Relaxed crystal structures

Mn2Fe3NiSi2 (P42/nnm), relaxed in r2SCAN:
{"group": "P4_2/nnm", "origin": 2, "cell": {"a": 5.513, "c": 5.817}, "sites": [["Mn", "4e", 0, 0, 0.5], ["Fe", "2a", 0.25, 0.75, 0.25], ["Fe", "4c", 0.25, 0.25, 0.25], ["Ni", "2b", 0.75, 0.25, 0.25], ["Si", "4f", 0, 0, 0]]}

Sc3Ni8Si4 (Fm-3m), relaxed in r2SCAN:
{"group": "Fm-3m", "cell": {"a": 11.464}, "sites": [["Sc", "24e", 0.2237, 0, 0], ["Ni", "32f", 0.1697, 0.1697, 0.1697], ["Ni", "32f", 0.3795, 0.3795, 0.3795], ["Si", "4a", 0, 0, 0], ["Si", "4b", 0.5, 0.5, 0.5], ["Si", "24d", 0, 0.25, 0.25]]}

Ni9Be3Si4 (Pm-3m), relaxed in r2SCAN:
{"group": "Pm-3m", "cell": {"a": 5.423}, "sites": [["Ni", "8g", 0.2553, 0.2553, 0.2553], ["Ni", "1a", 0, 0, 0], ["Be", "3c", 0, 0.5, 0.5], ["Si", "1b", 0.5, 0.5, 0.5], ["Si", "3d", 0.5, 0, 0]]}

Co2Ni6Be3ZnSi4 (F-43m), relaxed in r2SCAN:
{"group": "F-43m", "cell": {"a": 10.891}, "sites": [["Co", "16e", 0.1275, 0.1275, 0.1275], ["Ni", "16e", 0.3713, 0.3713, 0.3713], ["Ni", "16e", 0.6281, 0.6281, 0.6281], ["Ni", "16e", 0.8729, 0.8729, 0.8729], ["Zn", "4a", 0, 0, 0], ["Zn", "4b", 0.5, 0.5, 0.5], ["Be", "24g", 0.0008, 0.25, 0.25], ["Si", "4c", 0.25, 0.25, 0.25], ["Si", "4d", 0.75, 0.75, 0.75], ["Si", "24f", 0.2498, 0, 0]]}

Ni9Be3Si4 (P4/mmm), relaxed in r2SCAN:
{"group": "P4/mmm", "cell": {"a": 3.708, "c": 11.591}, "sites": [["Ni", "1a", 0, 0, 0], ["Si", "1c", 0.5, 0.5, 0], ["Ni", "4i", 0, 0.5, 0.138], ["Si", "2g", 0, 0, 0.2542], ["Be", "2h", 0.5, 0.5, 0.2576], ["Ni", "4i", 0, 0.5, 0.3775], ["Be", "1b", 0, 0, 0.5], ["Si", "1d", 0.5, 0.5, 0.5]]}

Ni8PtBe3Si4 (Pm-3m), relaxed in r2SCAN:
{"group": "Pm-3m", "cell": {"a": 5.502}, "sites": [["Ni", "8g", 0.2621, 0.2621, 0.2621], ["Pt", "1a", 0, 0, 0], ["Be", "3c", 0, 0.5, 0.5], ["Si", "1b", 0.5, 0.5, 0.5], ["Si", "3d", 0.5, 0, 0]]}

Ni8AgBe3Si4 (Pm-3m), relaxed in r2SCAN:
{"group": "Pm-3m", "cell": {"a": 5.51}, "sites": [["Ni", "8g", 0.2621, 0.2621, 0.2621], ["Ag", "1a", 0, 0, 0], ["Be", "3c", 0, 0.5, 0.5], ["Si", "1b", 0.5, 0.5, 0.5], ["Si", "3d", 0.5, 0, 0]]}

Li3Ni6Cu3Si4 (F-43m), relaxed in r2SCAN:
{"group": "F-43m", "cell": {"a": 11.103}, "sites": [["Cu", "16e", 0.1252, 0.1252, 0.1252], ["Ni", "16e", 0.3758, 0.3758, 0.3758], ["Ni", "16e", 0.6261, 0.6261, 0.6261], ["Ni", "16e", 0.8734, 0.8734, 0.8734], ["Cu", "4a", 0, 0, 0], ["Cu", "4b", 0.5, 0.5, 0.5], ["Li", "24g", 0.0006, 0.25, 0.25], ["Si", "4c", 0.25, 0.25, 0.25], ["Si", "4d", 0.75, 0.75, 0.75], ["Si", "24f", 0.2545, 0, 0]]}

Ni8CuZn2Si12P (F-43m), relaxed in PBEsol:
{"group": "F-43m", "cell": {"a": 10.769}, "sites": [["Ni", "16e", 0.1243, 0.1243, 0.1243], ["Ni", "16e", 0.6315, 0.6315, 0.6315], ["Zn", "4a", 0, 0, 0], ["Cu", "4b", 0.5, 0.5, 0.5], ["Zn", "4c", 0.25, 0.25, 0.25], ["P", "4d", 0.75, 0.75, 0.75], ["Si", "24f", 0.2548, 0, 0], ["Si", "24g", 0.0048, 0.25, 0.25]]}

Ni8Zn3GeSi12 (F-43m), relaxed in r2SCAN:
{"group": "F-43m", "cell": {"a": 10.84}, "sites": [["Ni", "16e", 0.1247, 0.1247, 0.1247], ["Ni", "16e", 0.6269, 0.6269, 0.6269], ["Zn", "4a", 0, 0, 0], ["Zn", "4b", 0.5, 0.5, 0.5], ["Zn", "4c", 0.25, 0.25, 0.25], ["Ge", "4d", 0.75, 0.75, 0.75], ["Si", "24f", 0.2505, 0, 0], ["Si", "24g", 0.0032, 0.25, 0.25]]}

Ni8Zn3GeSi12 (Imm2), relaxed in r2SCAN:
{"group": "Imm2", "cell": {"a": 7.673, "b": 7.661, "c": 10.824}, "sites": [["Ni", "4d", 0, 0.2543, 0.123], ["Ni", "4c", 0.2492, 0, 0.8762], ["Ni", "4d", 0, 0.2567, 0.6278], ["Ni", "4c", 0.2613, 0, 0.3719], ["Zn", "2a", 0, 0, 0.0002], ["Ge", "2a", 0, 0, 0.2505], ["Zn", "2a", 0, 0, 0.4998], ["Si", "2a", 0, 0, 0.7496], ["Zn", "2b", 0, 0.5, 0.252], ["Si", "2b", 0, 0.5, 0.7486], ["Si", "2b", 0, 0.5, 0.0006], ["Si", "2b", 0, 0.5, 0.4991], ["Si", "8e", 0.2504, 0.2513, -0.0002], ["Si", "8e", 0.2514, 0.2537, 0.2497]]}

Ni8Zn3GeSi12 (I-4m2), relaxed in r2SCAN:
{"group": "I-4m2", "cell": {"a": 7.664, "c": 10.834}, "sites": [["Ni", "8i", 0.2628, 0, 0.1211], ["Ni", "8i", 0.2478, 0, 0.6186], ["Ge", "2a", 0, 0, 0], ["Si", "2b", 0, 0, 0.5], ["Zn", "4e", 0, 0, 0.2474], ["Zn", "2c", 0, 0.5, 0.25], ["Si", "2d", 0, 0.5, 0.75], ["Si", "4f", 0, 0.5, 0.0053], ["Si", "8g", 0.253, 0.253, 0], ["Si", "8h", 0.2497, 0.7497, 0.25]]}

Ni8Zn3GeSi12 (P1), relaxed in r2SCAN:
{"group": "P1", "cell": {"a": 7.638, "b": 7.658, "c": 7.654, "alpha": 119.84, "beta": 90.02, "gamma": 119.85}, "sites": [["Ni", "1a", 0, 0, 0], ["Ni", "1a", 0.0017, 0.4942, 0.9887], ["Ni", "1a", 0.481, 0.4685, 0.4706], ["Ni", "1a", 0.4844, 0.4905, 0.9881], ["Ni", "1a", 0.4905, 0.9932, 0.0048], ["Ni", "1a", 0.4924, 0.9883, 0.4694], ["Ni", "1a", 0.9848, 0.4742, 0.4809], ["Ni", "1a", 0.9939, 0.995, 0.4805], ["Zn", "1a", 0.3679, 0.7449, 0.6128], ["Zn", "1a", 0.6144, 0.233, 0.8569], ["Zn", "1a", 0.8689, 0.7409, 0.6109], ["Ge", "1a", 0.6162, 0.7389, 0.8539], ["Si", "1a", 0.1135, 0.2332, 0.8574], ["Si", "1a", 0.1174, 0.7386, 0.3636], ["Si", "1a", 0.1177, 0.7398, 0.8589], ["Si", "1a", 0.1184, 0.2434, 0.3632], ["Si", "1a", 0.3642, 0.7366, 0.1111], ["Si", "1a", 0.3652, 0.2325, 0.6081], ["Si", "1a", 0.3677, 0.2375, 0.1072], ["Si", "1a", 0.6154, 0.7374, 0.3618], ["Si", "1a", 0.6207, 0.2453, 0.3645], ["Si", "1a", 0.8639, 0.2373, 0.6126], ["Si", "1a", 0.8655, 0.7343, 0.1101], ["Si", "1a", 0.8666, 0.2431, 0.1132]]}
